Relaxed structures: R-3m PtTe(0001) on Pn-3m SiC2N4(100)

10 cells of PtTe(0001) on 3 of SiC2N4(100), with [10-10] along [010]; the film is strained by +0.6% and −3.2% in the plane and +2.1% along its normal. The learned potential PET-MAD placed the film on the substrate, for up to three pairs of terminations. DFT then relaxed up to 6 Å on each side of the interface, with the rest of the substrate held and the rest of the film rigid, and the same atoms of each slab alone.

The interface (36 C, 72 N, 40 Pt, 18 Si and 40 Te atoms), relaxed in r2SCAN+rVV10:
206
Lattice="6.6394 0 0 0 19.9182 0 0 0 44.8" pbc="T T F"
N 6.25 0.354 6.851
N 6.25 6.994 6.851
N 6.25 13.633 6.851
C 5.962 1.147 7.661
C 5.962 7.787 7.661
C 5.962 14.426 7.661
N 5.722 2.094 8.53
N 5.722 8.734 8.53
N 5.722 15.373 8.53
Si 4.474 2.384 9.481
Si 4.474 9.023 9.481
Si 4.474 15.662 9.481
N 3.151 1.415 9.712
N 3.151 8.054 9.712
N 3.151 14.694 9.712
C 2.099 1.264 10.304
N 4.364 3.817 10.34
C 2.099 7.904 10.304
N 4.364 10.456 10.34
C 2.099 14.543 10.304
N 4.364 17.096 10.34
C 5.108 4.778 10.485
C 5.108 11.418 10.485
C 5.108 18.057 10.485
N 5.747 5.762 10.669
N 5.747 12.401 10.669
N 5.747 19.041 10.669
N 1.057 1.089 10.859
N 1.057 7.728 10.859
N 1.057 14.368 10.859
Si 0.055 0.045 11.741
Si 0.055 6.684 11.741
Si 0.055 13.323 11.741
N 5.674 0.966 12.67
N 0.966 5.673 12.67
N 5.674 7.605 12.67
N 0.966 12.313 12.67
N 5.674 14.245 12.67
N 0.966 18.952 12.67
C 4.98 1.66 13.364
C 1.66 4.98 13.364
C 4.98 8.299 13.364
C 1.66 11.619 13.364
C 4.98 14.939 13.364
C 1.66 18.258 13.364
N 4.286 2.354 14.058
N 2.354 4.286 14.058
N 4.286 8.993 14.058
N 2.354 10.925 14.058
N 4.286 15.633 14.058
N 2.354 17.564 14.058
Si 3.32 3.32 15.024
Si 3.32 9.959 15.024
Si 3.32 16.599 15.024
N 2.354 2.354 15.989
N 4.286 4.286 15.989
N 2.354 8.993 15.989
N 4.286 10.925 15.989
N 2.354 15.633 15.989
N 4.286 17.564 15.989
C 1.66 1.66 16.683
C 4.98 4.98 16.683
C 1.66 8.299 16.683
C 4.98 11.619 16.683
C 1.66 14.939 16.683
C 4.98 18.258 16.683
N 0.966 0.966 17.377
N 5.674 5.673 17.377
N 0.966 7.605 17.377
N 5.674 12.313 17.377
N 0.966 14.245 17.377
N 5.674 18.952 17.377
Si 0 0 18.343
Si 0 6.639 18.343
Si 0 13.279 18.343
N 5.674 0.966 19.309
N 0.966 5.673 19.309
N 5.674 7.605 19.309
N 0.966 12.313 19.309
N 5.674 14.245 19.309
N 0.966 18.952 19.309
C 4.98 1.66 20.003
C 1.66 4.98 20.003
C 4.98 8.299 20.003
C 1.66 11.619 20.003
C 4.98 14.939 20.003
C 1.66 18.258 20.003
N 4.286 2.354 20.697
N 2.354 4.286 20.697
N 4.286 8.993 20.697
N 2.354 10.925 20.697
N 4.286 15.633 20.697
N 2.354 17.564 20.697
Si 3.326 16.599 21.642
Si 3.302 3.303 21.667
Si 3.348 9.99 21.672
N 4.341 17.61 22.511
N 2.316 2.272 22.567
N 2.381 8.996 22.634
N 4.339 11.008 22.588
N 2.33 15.644 22.603
N 4.269 4.271 22.658
C 1.224 15.381 22.994
C 5.048 18.354 23.114
C 1.449 8.555 23.237
C 4.664 11.976 23.221
C 4.73 5.176 23.294
C 1.744 1.62 23.392
N 0.108 15.104 23.408
N 5.72 19.181 23.7
N 0.476 8.111 23.831
N 5.18 6.105 23.945
N 4.998 12.967 23.853
N 1.282 5.463 24.045
N 1.175 12.669 24.017
N 1.129 0.976 24.221
N 1.615 18.118 24.239
Si 6.505 13.64 24.27
Si 0.099 6.576 24.433
Si 0.514 19.363 24.548
C 1.771 11.702 24.555
C 1.866 4.55 24.663
C 2.564 17.591 24.802
N 2.388 10.82 25.052
N 2.467 3.691 25.239
N 3.523 17.022 25.282
Te 0.053 14.627 26.825
Te 3.415 0.942 27.02
Te 3.408 8.828 27.02
Te 0.056 2.89 27.101
Te 0.078 6.837 27.083
Te 0.035 10.779 27.066
Te 3.424 12.742 27.054
Te 0.079 18.926 27.087
Te 3.448 4.845 27.213
Te 3.425 16.793 27.398
Pt 1.059 16.774 28.239
Pt 1.18 8.854 28.34
Pt 1.163 12.77 28.291
Pt 4.535 14.709 28.29
Pt 1.195 0.943 28.37
Pt 4.478 2.841 28.407
Pt 1.158 4.849 28.392
Pt 4.473 6.919 28.382
Pt 4.452 10.777 28.357
Pt 4.448 18.902 28.351
Pt 2.182 10.834 29.844
Pt 5.541 12.772 29.814
Pt 2.247 14.819 29.763
Pt 5.521 16.811 29.835
Pt 2.202 18.768 29.827
Pt 5.561 0.893 29.884
Pt 2.202 2.885 29.898
Pt 5.526 4.86 29.88
Pt 2.278 6.864 29.876
Pt 5.573 8.865 29.896
Te 6.629 14.803 31.014
Te 3.256 0.838 31.107
Te 0.012 6.845 31.132
Te 3.267 12.838 31.092
Te 3.28 16.785 31.149
Te 6.597 18.782 31.111
Te 6.589 2.885 31.181
Te 3.288 4.863 31.19
Te 3.293 8.879 31.15
Te 6.595 10.844 31.172
Te 1.067 0.862 33.933
Te 4.387 2.854 33.933
Te 1.067 4.846 33.933
Te 4.387 6.838 33.933
Te 1.067 8.829 33.933
Te 4.387 10.821 33.933
Te 1.067 12.813 33.933
Te 4.387 14.805 33.933
Te 1.067 16.797 33.933
Te 4.387 18.788 33.933
Pt 5.451 0.86 35.221
Pt 2.131 2.852 35.221
Pt 5.451 4.844 35.221
Pt 2.131 6.836 35.221
Pt 5.451 8.828 35.221
Pt 2.131 10.819 35.221
Pt 5.451 12.811 35.221
Pt 2.131 14.803 35.221
Pt 5.451 16.795 35.221
Pt 2.131 18.787 35.221
Pt 3.206 0.86 36.728
Pt 6.525 2.852 36.728
Pt 3.206 4.844 36.728
Pt 6.525 6.835 36.728
Pt 3.206 8.827 36.728
Pt 6.525 10.819 36.728
Pt 3.206 12.811 36.728
Pt 6.525 14.803 36.728
Pt 3.206 16.795 36.728
Pt 6.525 18.786 36.728
Te 0.948 0.86 38.006
Te 4.268 2.852 38.006
Te 0.948 4.843 38.006
Te 4.268 6.835 38.006
Te 0.948 8.827 38.006
Te 4.268 10.819 38.006
Te 0.948 12.811 38.006
Te 4.268 14.802 38.006
Te 0.948 16.794 38.006
Te 4.268 18.786 38.006

The strained slab of R-3m PtTe(0001) alone (40 Pt and 40 Te atoms), relaxed in r2SCAN+rVV10:
80
Lattice="6.6394 0 0 0 19.9182 0 0 0 24" pbc="T T F"
Te 3.386 0.904 6.551
Te 0.067 2.895 6.551
Te 3.386 4.887 6.551
Te 0.066 6.879 6.551
Te 3.386 8.871 6.551
Te 0.067 10.863 6.551
Te 3.386 12.855 6.551
Te 0.067 14.847 6.551
Te 3.387 16.838 6.551
Te 0.067 18.83 6.551
Pt 1.129 0.904 7.821
Pt 4.448 2.895 7.821
Pt 1.129 4.887 7.821
Pt 4.448 6.879 7.821
Pt 1.129 8.871 7.821
Pt 4.448 10.863 7.821
Pt 1.129 12.854 7.821
Pt 4.449 14.847 7.822
Pt 1.129 16.838 7.821
Pt 4.448 18.83 7.821
Pt 5.523 0.904 9.319
Pt 2.203 2.895 9.319
Pt 5.523 4.887 9.319
Pt 2.203 6.879 9.319
Pt 5.523 8.871 9.319
Pt 2.203 10.863 9.319
Pt 5.523 12.854 9.319
Pt 2.203 14.846 9.319
Pt 5.523 16.838 9.319
Pt 2.203 18.83 9.319
Te 3.263 0.904 10.598
Te 6.583 2.895 10.598
Te 3.263 4.887 10.598
Te 6.583 6.879 10.598
Te 3.263 8.871 10.598
Te 6.583 10.863 10.598
Te 3.263 12.854 10.598
Te 6.583 14.846 10.598
Te 3.263 16.838 10.598
Te 6.583 18.83 10.598
Te 1.042 0.904 13.374
Te 4.362 2.896 13.374
Te 1.042 4.888 13.374
Te 4.362 6.879 13.374
Te 1.042 8.871 13.374
Te 4.362 10.863 13.374
Te 1.042 12.855 13.374
Te 4.362 14.847 13.374
Te 1.042 16.838 13.374
Te 4.362 18.83 13.374
Pt 5.426 0.902 14.662
Pt 2.106 2.894 14.662
Pt 5.426 4.886 14.662
Pt 2.106 6.877 14.662
Pt 5.426 8.869 14.662
Pt 2.106 10.861 14.662
Pt 5.426 12.853 14.662
Pt 2.106 14.845 14.662
Pt 5.426 16.836 14.662
Pt 2.106 18.828 14.662
Pt 3.18 0.902 16.168
Pt 6.5 2.894 16.168
Pt 3.18 4.885 16.168
Pt 6.5 6.877 16.168
Pt 3.18 8.869 16.168
Pt 6.5 10.861 16.168
Pt 3.18 12.853 16.168
Pt 6.5 14.845 16.168
Pt 3.18 16.836 16.168
Pt 6.5 18.828 16.168
Te 0.923 0.901 17.446
Te 4.242 2.893 17.446
Te 0.923 4.885 17.446
Te 4.242 6.877 17.446
Te 0.923 8.869 17.446
Te 4.242 10.861 17.446
Te 0.923 12.852 17.446
Te 4.242 14.844 17.446
Te 0.923 16.836 17.446
Te 4.242 18.828 17.446
